Relaxed structures: Ibam SiS2(100) on F-43m AgI(111)B

3 cells of SiS2(100) on 8 of AgI(111)B, with [010] along [10-1]; the film is strained by −3.0% and −3.8% in the plane and +2.3% along its normal. The learned potential PET-MAD placed the film on the substrate, for up to three pairs of terminations. DFT then relaxed up to 6 Å on each side of the interface, with the rest of the substrate held and the rest of the film rigid, and the same atoms of each slab alone.

The interface (48 Ag, 48 I, 84 S and 42 Si atoms), relaxed in r2SCAN+rVV10:
222
Lattice="9.2098 0 0 0 15.9518 0 0 0 56" pbc="T T F"
I 6.871 2.303 7.173
I 2.266 2.482 7.227
I 0.183 6.131 7.152
I 4.416 6.168 7.173
I 2.266 10.278 7.173
I 6.871 10.458 7.227
I 4.788 14.107 7.152
I 9.021 14.143 7.173
Ag 4.435 0.828 7.711
Ag 9.04 8.804 7.711
Ag 0.077 0.861 7.829
Ag 4.681 8.837 7.829
Ag 6.897 5.095 7.863
Ag 2.292 13.071 7.863
Ag 2.315 1.248 9.768
Ag 6.909 1.225 9.786
Ag 4.601 5.226 9.798
Ag 9.208 5.237 9.803
Ag 2.305 9.201 9.786
Ag 6.92 9.224 9.768
Ag 4.603 13.213 9.803
Ag 9.206 13.202 9.798
I 0 2.659 10.907
I 4.605 2.659 10.907
I 2.302 6.647 10.907
I 6.907 6.647 10.907
I 0 10.634 10.907
I 4.605 10.634 10.907
I 2.302 14.623 10.907
I 6.907 14.623 10.907
Ag 0 2.659 13.727
Ag 4.605 2.659 13.727
Ag 2.302 6.647 13.727
Ag 6.907 6.647 13.727
Ag 0 10.634 13.727
Ag 4.605 10.634 13.727
Ag 2.302 14.623 13.727
Ag 6.907 14.623 13.727
I 0 0 14.667
I 4.605 0 14.667
I 2.302 3.988 14.667
I 6.907 3.988 14.667
I 0 7.976 14.667
I 4.605 7.976 14.667
I 2.302 11.964 14.667
I 6.907 11.964 14.667
Ag 0 0 17.487
Ag 4.605 0 17.487
Ag 2.302 3.988 17.487
Ag 6.907 3.988 17.487
Ag 0 7.976 17.487
Ag 4.605 7.976 17.487
Ag 2.302 11.964 17.487
Ag 6.907 11.964 17.487
I 2.302 1.329 18.427
I 6.907 1.329 18.427
I 0 5.317 18.427
I 4.605 5.317 18.427
I 2.302 9.305 18.427
I 6.907 9.305 18.427
I 0 13.293 18.427
I 4.605 13.293 18.427
Ag 2.302 1.329 21.247
Ag 6.907 1.329 21.247
Ag 0 5.317 21.247
Ag 4.605 5.317 21.247
Ag 2.302 9.305 21.247
Ag 6.907 9.305 21.247
Ag 0 13.293 21.247
Ag 4.605 13.293 21.247
I 9.197 2.647 22.189
I 4.603 2.673 22.154
I 6.922 6.648 22.188
I 2.307 6.662 22.239
I 4.619 10.618 22.184
I 9.198 10.629 22.203
I 2.303 14.63 22.195
I 6.914 14.605 22.219
Ag 8.878 2.081 24.911
Ag 7.628 6.345 24.87
Ag 4.352 2.773 24.975
Ag 4.783 10.785 24.972
Ag 9.017 10.984 24.991
Ag 6.971 14.38 25.037
Ag 2.455 15.062 25.005
Ag 2.334 6.861 25.099
I 1.879 4.026 25.693
I 2.352 12.101 25.658
I 4.845 0.17 25.86
I 4.983 7.841 25.872
I 6.923 3.914 26.01
I 0.06 8.238 26.132
I 0.024 15.663 26.214
I 6.838 11.925 26.416
Ag 4.317 5.16 26.503
Ag 2.68 9.44 26.534
S 2.2 1.574 28.563
S 3.927 14.352 28.82
S 4.393 4.439 29.067
S 1.585 6.571 29.129
S 3.541 9.53 29.093
S 1.187 12.195 29.252
Si 3.145 0.106 29.784
Si 3.33 2.772 29.887
Si 2.603 13.459 30.223
Si 2.948 5.432 30.299
Si 2.514 8.079 30.285
Si 2.336 10.808 30.341
S 4.607 1.33 30.752
S 1.8 15.152 31.191
S 2.102 3.794 31.317
S 1.238 9.345 31.413
S 3.792 6.923 31.539
S 3.536 12.071 31.547
S 8.424 1.437 32.002
S 6.171 14.679 32.05
S 6.154 4.098 32.101
S 8.41 6.753 32.087
S 6.127 9.406 32.124
S 8.42 12.02 32.109
Si 7.315 0.089 33.202
Si 7.313 2.744 33.24
Si 7.31 5.406 33.291
Si 7.271 8.067 33.303
Si 7.267 10.728 33.324
Si 7.305 13.38 33.276
S 6.174 1.403 34.417
S 8.492 4.059 34.419
S 8.491 14.734 34.391
S 6.164 6.715 34.502
S 8.396 9.391 34.518
S 6.146 12.089 34.497
S 1.553 1.419 34.92
S 3.817 4.077 34.92
S 1.553 6.736 34.92
S 3.817 9.394 34.92
S 1.553 12.053 34.92
S 3.817 14.711 34.92
Si 2.685 0.089 36.116
Si 2.685 2.748 36.117
Si 2.685 5.406 36.116
Si 2.685 8.066 36.117
Si 2.685 10.723 36.116
Si 2.685 13.383 36.117
S 3.812 1.419 37.317
S 1.556 4.077 37.316
S 3.812 6.736 37.317
S 1.556 9.395 37.316
S 3.812 12.053 37.317
S 1.556 14.712 37.316
S 8.422 1.418 37.774
S 6.158 4.077 37.774
S 8.422 6.735 37.774
S 6.158 9.395 37.774
S 8.422 12.053 37.774
S 6.158 14.712 37.774
Si 7.29 0.09 38.971
Si 7.29 2.747 38.971
Si 7.29 5.407 38.971
Si 7.29 8.065 38.971
Si 7.29 10.724 38.971
Si 7.29 13.382 38.971
S 6.16 1.419 40.17
S 8.417 4.078 40.171
S 6.16 6.736 40.17
S 8.417 9.395 40.171
S 6.16 12.053 40.17
S 8.417 14.712 40.171
S 1.553 1.419 40.629
S 3.817 4.077 40.628
S 1.553 6.736 40.629
S 3.817 9.394 40.628
S 1.553 12.053 40.629
S 3.817 14.711 40.628
Si 2.685 0.089 41.825
Si 2.685 2.748 41.825
Si 2.685 5.406 41.825
Si 2.685 8.066 41.825
Si 2.685 10.723 41.825
Si 2.685 13.383 41.825
S 3.812 1.419 43.025
S 1.556 4.077 43.025
S 3.812 6.736 43.025
S 1.556 9.395 43.025
S 3.812 12.053 43.025
S 1.556 14.712 43.025
S 8.426 1.424 43.48
S 6.147 4.082 43.486
S 8.426 6.741 43.48
S 6.147 9.399 43.486
S 8.426 12.059 43.48
S 6.147 14.717 43.486
Si 7.288 0.096 44.672
Si 7.29 2.753 44.673
Si 7.288 5.413 44.672
Si 7.29 8.071 44.673
Si 7.288 10.731 44.672
Si 7.29 13.388 44.673
S 6.159 1.425 45.873
S 8.422 4.085 45.868
S 6.159 6.742 45.873
S 8.422 9.402 45.868
S 6.159 12.059 45.873
S 8.422 14.719 45.868
S 1.518 1.427 46.467
S 3.824 4.087 46.451
S 1.518 6.745 46.467
S 3.824 9.404 46.451
S 1.518 12.062 46.467
S 3.824 14.721 46.451
Si 2.679 0.098 47.637
Si 2.678 2.758 47.635
Si 2.679 5.415 47.637
Si 2.678 8.075 47.635
Si 2.679 10.733 47.637
Si 2.678 13.393 47.635
S 3.841 1.429 48.809
S 1.53 4.087 48.823
S 3.841 6.747 48.809
S 1.53 9.404 48.823
S 3.841 12.064 48.809
S 1.53 14.721 48.823

The strained slab of Ibam SiS2(100) alone (84 S and 42 Si atoms), relaxed in r2SCAN+rVV10:
126
Lattice="9.2098 0 0 0 15.9518 0 0 0 33.6" pbc="T T F"
S 1.541 1.428 6.955
S 3.844 4.087 6.96
S 1.541 6.746 6.955
S 3.844 9.404 6.96
S 1.541 12.063 6.955
S 3.844 14.721 6.96
Si 2.689 0.099 8.137
Si 2.689 2.758 8.137
Si 2.689 5.416 8.137
Si 2.689 8.075 8.137
Si 2.689 10.733 8.137
Si 2.689 13.393 8.137
S 3.839 1.428 9.32
S 1.531 4.087 9.315
S 3.839 6.745 9.32
S 1.531 9.404 9.315
S 3.839 12.063 9.32
S 1.531 14.722 9.315
S 8.432 1.426 9.904
S 6.166 4.084 9.903
S 8.432 6.743 9.904
S 6.165 9.402 9.903
S 8.432 12.06 9.904
S 6.166 14.719 9.903
Si 7.298 0.096 11.101
Si 7.298 2.755 11.101
Si 7.298 5.413 11.101
Si 7.298 8.072 11.101
Si 7.298 10.73 11.101
Si 7.298 13.39 11.101
S 6.155 1.425 12.292
S 8.44 4.084 12.294
S 6.155 6.743 12.292
S 8.44 9.401 12.294
S 6.155 12.06 12.292
S 8.44 14.718 12.294
S 1.562 1.42 12.745
S 3.827 4.078 12.744
S 1.562 6.737 12.745
S 3.827 9.395 12.744
S 1.562 12.054 12.745
S 3.827 14.713 12.744
Si 2.694 0.09 13.941
Si 2.694 2.75 13.941
Si 2.694 5.407 13.941
Si 2.694 8.067 13.941
Si 2.694 10.724 13.941
Si 2.694 13.384 13.941
S 3.821 1.42 15.142
S 1.565 4.079 15.14
S 3.821 6.737 15.142
S 1.565 9.396 15.14
S 3.821 12.055 15.142
S 1.565 14.713 15.14
S 8.432 1.419 15.599
S 6.167 4.079 15.599
S 8.432 6.737 15.599
S 6.167 9.396 15.599
S 8.432 12.054 15.599
S 6.167 14.713 15.599
Si 7.299 0.091 16.796
Si 7.299 2.748 16.795
Si 7.299 5.408 16.796
Si 7.299 8.066 16.795
Si 7.299 10.726 16.796
Si 7.299 13.383 16.795
S 6.17 1.42 17.995
S 8.426 4.079 17.996
S 6.17 6.737 17.995
S 8.426 9.396 17.996
S 6.17 12.055 17.995
S 8.426 14.713 17.996
S 1.562 1.42 18.454
S 3.827 4.078 18.453
S 1.562 6.737 18.454
S 3.827 9.395 18.453
S 1.562 12.054 18.454
S 3.827 14.713 18.453
Si 2.694 0.09 19.65
Si 2.694 5.407 19.65
Si 2.694 10.724 19.65
Si 2.694 2.75 19.65
Si 2.694 8.067 19.65
Si 2.694 13.384 19.65
S 1.565 4.079 20.849
S 1.565 9.396 20.849
S 1.565 14.713 20.849
S 3.821 1.42 20.85
S 3.821 6.737 20.85
S 3.821 12.055 20.85
S 8.436 1.425 21.305
S 6.156 4.083 21.311
S 8.436 6.743 21.305
S 6.156 9.401 21.311
S 8.436 12.06 21.305
S 6.156 14.718 21.311
Si 7.297 0.097 22.497
Si 7.3 2.755 22.498
Si 7.297 5.415 22.497
Si 7.3 8.072 22.498
Si 7.297 10.732 22.497
Si 7.3 13.389 22.498
S 6.169 1.426 23.698
S 8.432 4.086 23.693
S 6.169 6.743 23.698
S 8.432 9.403 23.693
S 6.169 12.061 23.698
S 8.432 14.72 23.693
S 1.528 1.429 24.292
S 3.833 4.088 24.276
S 1.528 6.746 24.292
S 3.833 9.405 24.276
S 1.528 12.063 24.292
S 3.833 14.723 24.276
Si 2.689 0.1 25.462
Si 2.687 2.759 25.46
Si 2.689 5.417 25.462
Si 2.687 8.076 25.46
Si 2.689 10.734 25.462
Si 2.687 13.394 25.46
S 3.85 1.431 26.634
S 1.539 4.088 26.648
S 3.85 6.748 26.634
S 1.539 9.405 26.648
S 3.85 12.065 26.634
S 1.539 14.723 26.648

The interface (48 Ag, 48 I, 84 S and 42 Si atoms), relaxed in r2SCAN+rVV10:
222
Lattice="9.2098 0 0 0 15.9518 0 0 0 57.6" pbc="T T F"
I 8.567 5.517 6.708
I 3.962 13.493 6.708
Ag 0.673 6.465 8.733
Ag 5.278 14.441 8.733
I 4.343 3.418 10.464
I 7.078 7.249 10.484
I 2.329 7.586 10.533
I 8.948 11.394 10.464
I 2.473 15.225 10.484
I 6.933 15.562 10.533
I 9.153 3.746 10.566
I 4.548 11.722 10.566
Ag 1.876 1.879 10.959
Ag 6.481 9.855 10.959
Ag 6.828 2.365 11.183
Ag 4.642 6.099 11.229
Ag 2.223 10.341 11.183
Ag 0.037 14.075 11.229
Ag 0 2.659 13.241
Ag 4.605 2.659 13.241
Ag 2.302 6.647 13.241
Ag 6.907 6.647 13.241
Ag 0 10.634 13.241
Ag 4.605 10.634 13.241
Ag 2.302 14.623 13.241
Ag 6.907 14.623 13.241
I 0 0 14.181
I 4.605 0 14.181
I 2.302 3.988 14.181
I 6.907 3.988 14.181
I 0 7.976 14.181
I 4.605 7.976 14.181
I 2.302 11.964 14.181
I 6.907 11.964 14.181
Ag 0 0 17.001
Ag 4.605 0 17.001
Ag 2.302 3.988 17.001
Ag 6.907 3.988 17.001
Ag 0 7.976 17.001
Ag 4.605 7.976 17.001
Ag 2.302 11.964 17.001
Ag 6.907 11.964 17.001
I 2.302 1.329 17.941
I 6.907 1.329 17.941
I 0 5.317 17.941
I 4.605 5.317 17.941
I 2.302 9.305 17.941
I 6.907 9.305 17.941
I 0 13.293 17.941
I 4.605 13.293 17.941
Ag 2.302 1.329 20.761
Ag 6.907 1.329 20.761
Ag 0 5.317 20.761
Ag 4.605 5.317 20.761
Ag 2.302 9.305 20.761
Ag 6.907 9.305 20.761
Ag 0 13.293 20.761
Ag 4.605 13.293 20.761
I 0 2.659 21.7
I 4.605 2.659 21.7
I 2.302 6.647 21.7
I 6.907 6.647 21.7
I 0 10.634 21.7
I 4.605 10.634 21.7
I 2.302 14.623 21.7
I 6.907 14.623 21.7
Ag 0.226 2.673 24.518
Ag 6.733 6.29 24.486
Ag 1.95 7.179 24.475
Ag 5.183 10.536 24.496
Ag 1.898 14.246 24.498
Ag 6.761 15.018 24.511
Ag 4.589 2.74 24.59
Ag 0.076 10.496 24.56
I 2.573 11.655 25.22
I 4.225 15.93 25.159
I 2.347 4.346 25.255
I 4.554 7.922 25.298
I 7.165 12.259 25.319
I 9.185 0.051 25.473
I 7.005 3.761 25.645
I 8.783 7.956 25.662
Ag 3.824 1.149 27.65
Ag 1.653 10.748 27.718
Ag 3.444 4.098 27.792
Ag 8.175 11.94 27.994
Ag 4.793 7.836 28.103
Ag 6.116 2.894 28.265
Ag 9.042 0.007 28.385
Ag 8.55 9.046 28.466
I 1.163 13.381 28.725
I 6.075 10.288 28.848
I 6.237 0.19 28.858
I 1.675 2.192 28.957
I 2.04 8.371 29.02
I 5.271 5.373 29.38
S 7.538 7.894 31.092
S 7.398 2.706 31.204
S 0.627 5.237 31.203
S 0.409 10.76 31.281
S 7.115 13.25 31.293
S 0.342 15.822 31.331
Si 8.694 6.611 32.334
Si 8.549 9.286 32.348
Si 8.43 1.304 32.414
Si 8.616 3.971 32.391
Si 8.304 11.936 32.46
Si 8.259 14.585 32.478
S 7.498 5.348 33.546
S 0.575 8.002 33.498
S 7.225 10.459 33.524
S 7.134 0.067 33.553
S 0.444 2.572 33.597
S 0.128 13.271 33.74
S 4.965 2.622 34.127
S 2.711 5.279 34.148
S 4.972 7.934 34.098
S 2.725 10.616 34.14
S 4.981 13.269 34.169
S 2.707 15.908 34.159
Si 3.844 1.296 35.342
Si 3.855 3.955 35.338
Si 3.862 6.611 35.323
Si 3.862 9.271 35.316
Si 3.853 11.929 35.357
Si 3.841 14.591 35.368
S 2.721 2.633 36.544
S 5.023 5.286 36.502
S 2.735 7.943 36.525
S 5.004 10.588 36.525
S 2.707 13.25 36.554
S 4.976 15.928 36.556
S 7.318 2.624 36.979
S 0.373 5.282 36.979
S 7.318 7.941 36.979
S 0.373 10.6 36.979
S 7.318 13.259 36.979
S 0.373 15.917 36.979
Si 8.45 1.294 38.175
Si 8.45 3.954 38.176
Si 8.45 6.611 38.175
Si 8.45 9.271 38.176
Si 8.45 11.929 38.175
Si 8.45 14.588 38.176
S 0.367 2.624 39.376
S 7.321 5.283 39.375
S 0.367 7.942 39.376
S 7.321 10.6 39.375
S 0.367 13.259 39.376
S 7.321 15.917 39.375
S 4.978 2.624 39.833
S 2.713 5.283 39.834
S 4.978 7.941 39.833
S 2.713 10.6 39.834
S 4.978 13.258 39.833
S 2.713 15.917 39.834
Si 3.845 1.295 41.031
Si 3.845 3.953 41.03
Si 3.845 6.612 41.031
Si 3.845 9.27 41.03
Si 3.845 11.93 41.031
Si 3.845 14.587 41.03
S 2.716 2.624 42.23
S 4.972 5.283 42.23
S 2.716 7.941 42.23
S 4.972 10.6 42.23
S 2.716 13.259 42.23
S 4.972 15.918 42.23
S 7.318 2.624 42.688
S 0.373 5.282 42.688
S 7.318 7.941 42.688
S 0.373 10.6 42.688
S 7.318 13.259 42.688
S 0.373 15.917 42.688
Si 8.45 1.294 43.884
Si 8.45 3.954 43.885
Si 8.45 6.611 43.884
Si 8.45 9.271 43.885
Si 8.45 11.929 43.884
Si 8.45 14.588 43.885
S 0.367 2.624 45.085
S 7.321 5.283 45.084
S 0.367 7.942 45.085
S 7.321 10.6 45.084
S 0.367 13.259 45.085
S 7.321 15.917 45.084
S 4.982 2.63 45.539
S 2.702 5.288 45.545
S 4.982 7.947 45.539
S 2.702 10.605 45.545
S 4.982 13.264 45.539
S 2.702 15.922 45.545
Si 3.843 1.302 46.731
Si 3.846 3.959 46.732
Si 3.843 6.619 46.731
Si 3.846 9.276 46.732
Si 3.843 11.936 46.731
Si 3.846 14.593 46.732
S 2.715 2.63 47.932
S 4.978 5.29 47.928
S 2.715 7.947 47.932
S 4.978 10.607 47.928
S 2.715 13.265 47.932
S 4.978 15.925 47.928
S 7.283 2.633 48.527
S 0.379 5.292 48.511
S 7.283 7.95 48.527
S 0.379 10.61 48.511
S 7.283 13.267 48.527
S 0.379 15.927 48.511
Si 8.445 1.304 49.696
Si 8.443 3.964 49.695
Si 8.445 6.621 49.696
Si 8.443 9.281 49.695
Si 8.445 11.938 49.696
Si 8.443 14.598 49.695
S 0.396 2.635 50.869
S 7.295 5.292 50.883
S 0.396 7.952 50.869
S 7.295 10.61 50.883
S 0.396 13.269 50.869
S 7.295 15.927 50.883
